Relaxed structures: I-42d AgInTe2(001) on P42/mnm TiO2(100)

2 cells of AgInTe2(001) on 6 of TiO2(100), with [110] along [001]; the film is strained by −0.1% and −3.4% in the plane and +2.8% along its normal. The learned potential PET-MAD placed the film on the substrate, for up to three pairs of terminations. DFT then relaxed up to 6 Å on each side of the interface, with the rest of the substrate held and the rest of the film rigid, and the same atoms of each slab alone.

The interface (14 Ag, 14 In, 96 O, 28 Te and 48 Ti atoms), relaxed in r2SCAN+rVV10:
200
Lattice="8.8722 0 0 0 9.175 0 0 0 56" pbc="T T F"
O 2.956 1.715 7.281
O 5.913 1.715 7.281
O 8.87 1.715 7.281
O 2.956 6.302 7.281
O 5.913 6.302 7.281
O 8.87 6.302 7.281
Ti 1.475 2.211 8.256
Ti 4.433 2.211 8.256
Ti 7.39 2.211 8.256
Ti 1.475 6.798 8.256
Ti 4.433 6.798 8.256
Ti 7.39 6.798 8.256
O 0.003 3.413 9.038
O 2.96 3.413 9.038
O 5.918 3.413 9.038
O 0.003 8 9.038
O 2.96 8 9.038
O 5.918 8 9.038
O 1.48 1.005 9.625
O 4.437 1.005 9.625
O 7.394 1.005 9.625
O 1.48 5.592 9.625
O 4.437 5.592 9.625
O 7.394 5.592 9.625
Ti 2.948 4.555 10.498
Ti 5.905 4.555 10.498
Ti 8.863 4.555 10.498
Ti 2.948 9.142 10.498
Ti 5.905 9.142 10.498
Ti 8.863 9.142 10.498
O 1.478 3.74 11.393
O 4.436 3.74 11.393
O 7.393 3.74 11.393
O 1.478 8.327 11.393
O 4.436 8.327 11.393
O 7.393 8.327 11.393
O 0.001 1.45 11.907
O 2.958 1.45 11.907
O 5.915 1.45 11.907
O 0.001 6.037 11.907
O 2.958 6.037 11.907
O 5.915 6.037 11.907
Ti 1.479 2.294 12.812
Ti 4.436 2.294 12.812
Ti 7.394 2.294 12.812
Ti 1.479 6.881 12.812
Ti 4.436 6.881 12.812
Ti 7.394 6.881 12.812
O 0 3.192 13.709
O 2.957 3.192 13.709
O 5.915 3.192 13.709
O 0 7.779 13.709
O 2.957 7.779 13.709
O 5.915 7.779 13.709
O 1.479 0.898 14.207
O 4.436 0.898 14.207
O 7.394 0.898 14.207
O 1.479 5.485 14.207
O 4.436 5.485 14.207
O 7.394 5.485 14.207
Ti 0 0 15.105
Ti 2.957 0 15.105
Ti 5.915 0 15.105
Ti 0 4.588 15.105
Ti 2.957 4.588 15.105
Ti 5.915 4.588 15.105
O 1.479 3.689 16.003
O 4.436 3.689 16.003
O 7.394 3.689 16.003
O 1.479 8.277 16.003
O 4.436 8.277 16.003
O 7.394 8.277 16.003
O 0 1.396 16.501
O 2.957 1.396 16.501
O 5.915 1.396 16.501
O 0 5.983 16.501
O 2.957 5.983 16.501
O 5.915 5.983 16.501
Ti 1.479 2.294 17.399
Ti 4.436 2.294 17.399
Ti 7.394 2.294 17.399
Ti 1.479 6.881 17.399
Ti 4.436 6.881 17.399
Ti 7.394 6.881 17.399
O 0 3.192 18.297
O 2.957 3.192 18.297
O 5.915 3.192 18.297
O 0 7.779 18.297
O 2.957 7.779 18.297
O 5.915 7.779 18.297
O 1.479 0.898 18.795
O 4.436 0.898 18.795
O 7.394 0.898 18.795
O 1.479 5.485 18.795
O 4.436 5.485 18.795
O 7.394 5.485 18.795
Ti 0 0 19.693
Ti 2.957 0 19.693
Ti 5.915 0 19.693
Ti 0 4.588 19.693
Ti 2.957 4.588 19.693
Ti 5.915 4.588 19.693
O 1.48 3.71 20.616
O 4.437 3.7 20.618
O 7.388 3.704 20.615
O 1.475 8.3 20.608
O 4.435 8.308 20.61
O 7.396 8.297 20.605
O 2.95 1.4 21.145
O 5.917 1.397 21.143
O 8.87 1.401 21.148
O 0.004 5.996 21.139
O 2.954 6.011 21.127
O 5.909 6.008 21.123
Ti 7.392 6.869 21.941
Ti 1.476 2.291 21.986
Ti 4.434 2.275 21.977
Ti 7.391 2.286 21.987
Ti 1.495 6.908 21.988
Ti 4.418 6.897 21.986
O 2.976 3.288 22.904
O 5.905 3.282 22.922
O 8.845 3.318 22.888
O 2.945 7.906 22.919
O 5.934 7.894 22.889
O 8.868 7.897 22.904
O 4.463 1.049 23.52
O 1.471 1.115 23.518
O 7.393 1.084 23.532
O 1.473 5.685 23.484
O 4.428 5.681 23.456
O 7.363 5.702 23.485
Ti 0.026 0.01 24.168
Ti 2.942 4.552 24.194
Ti 5.904 4.555 24.204
Ti 8.844 4.582 24.19
Ti 5.891 9.087 24.235
Ti 3.023 9.11 24.332
O 1.438 3.889 25.171
O 4.469 8.382 25.215
O 7.38 4.025 25.272
O 4.41 4.083 25.271
O 1.459 8.617 25.298
O 7.417 8.572 25.361
In 0.868 2.344 26.677
Te 3.875 2.133 26.819
Te 1.447 6.67 26.838
Ag 6.675 2.97 27.291
In 7.714 7.763 27.302
Ag 4.087 7.095 28.122
Te 6.371 5.53 28.524
Te 3.006 0.365 28.837
Te 1.795 4.644 28.809
Te 7.332 0.872 28.959
Ag 4.068 5.356 30.432
Ag 0.76 0.726 30.533
In 8.567 5.34 30.525
In 5.076 0.758 30.609
Te 0.212 3.027 32.103
Te 4.611 3.055 32.106
Te 0.174 7.643 32.106
Te 4.648 7.614 32.103
Ag 2.411 3.041 33.794
In 6.848 3.044 33.771
In 2.412 7.632 33.771
Ag 6.847 7.629 33.794
Te 6.826 0.743 35.365
Te 2.438 0.755 35.371
Te 2.39 5.33 35.365
Te 6.874 5.342 35.371
In 0.194 0.747 37.036
In 4.63 5.334 37.036
Ag 4.636 0.745 37.055
Ag 0.2 5.332 37.055
Te 4.648 3.027 38.628
Te 0.174 3.055 38.631
Te 0.212 7.614 38.628
Te 4.611 7.643 38.631
In 2.412 3.044 40.296
Ag 6.847 3.041 40.318
Ag 2.411 7.629 40.318
In 6.848 7.632 40.296
Te 2.39 0.743 41.89
Te 6.874 0.755 41.895
Te 2.438 5.342 41.895
Te 6.826 5.33 41.89
In 4.608 0.789 43.539
In 0.172 5.377 43.539
Ag 0.223 0.538 43.599
Ag 4.66 5.125 43.599
Te 0.334 2.999 45.034
Te 4.77 7.586 45.034
Te 4.504 2.963 45.317
Te 0.068 7.55 45.317
In 6.934 2.407 46.547
In 2.498 6.995 46.547
Ag 2.098 3.951 46.852
Ag 6.535 8.539 46.852
Te 7.45 0.997 48.732
Te 3.014 5.585 48.732

The strained slab of I-42d AgInTe2(001) alone (14 Ag, 14 In and 28 Te atoms), relaxed in r2SCAN+rVV10:
56
Lattice="8.8722 0 0 0 9.175 0 0 0 38.4" pbc="T T F"
Te 4.361 3.615 7.492
Te 8.797 8.201 7.492
Ag 5.982 2.662 9.376
Ag 1.545 7.244 9.374
In 2.96 3.058 9.661
In 7.396 7.648 9.662
Te 2.402 0.598 10.871
Te 6.839 5.187 10.871
Te 6.855 0.812 11.14
Te 2.419 5.398 11.141
Ag 0.334 0.746 12.695
In 4.524 0.719 12.698
In 0.088 5.307 12.698
Ag 4.771 5.333 12.695
Te 0.155 3.015 14.282
Te 4.554 3.043 14.286
Te 0.118 7.631 14.286
Te 4.591 7.603 14.282
Ag 2.354 3.029 15.973
In 6.791 3.032 15.951
In 2.355 7.62 15.951
Ag 6.79 7.617 15.973
Te 2.381 0.743 17.55
Te 6.769 0.731 17.545
Te 2.333 5.318 17.545
Te 6.818 5.33 17.55
In 0.137 0.735 19.215
Ag 4.579 0.733 19.234
Ag 0.143 5.32 19.234
In 4.573 5.322 19.215
Te 0.118 3.043 20.81
Te 4.591 3.015 20.807
Te 0.155 7.603 20.807
Te 4.554 7.631 20.81
In 2.355 3.032 22.475
Ag 6.79 3.029 22.497
Ag 2.354 7.617 22.497
In 6.791 7.62 22.475
Te 2.333 0.731 24.069
Te 6.818 0.743 24.075
Te 2.381 5.33 24.075
Te 6.769 5.318 24.069
In 4.552 0.777 25.719
In 0.116 5.365 25.719
Ag 0.167 0.526 25.778
Ag 4.603 5.113 25.778
Te 0.278 2.987 27.213
Te 4.714 7.574 27.213
Te 4.447 2.951 27.496
Te 0.011 7.538 27.496
In 6.878 2.395 28.727
In 2.442 6.983 28.727
Ag 2.042 3.939 29.031
Ag 6.478 8.527 29.031
Te 7.394 0.985 30.912
Te 2.957 5.573 30.912
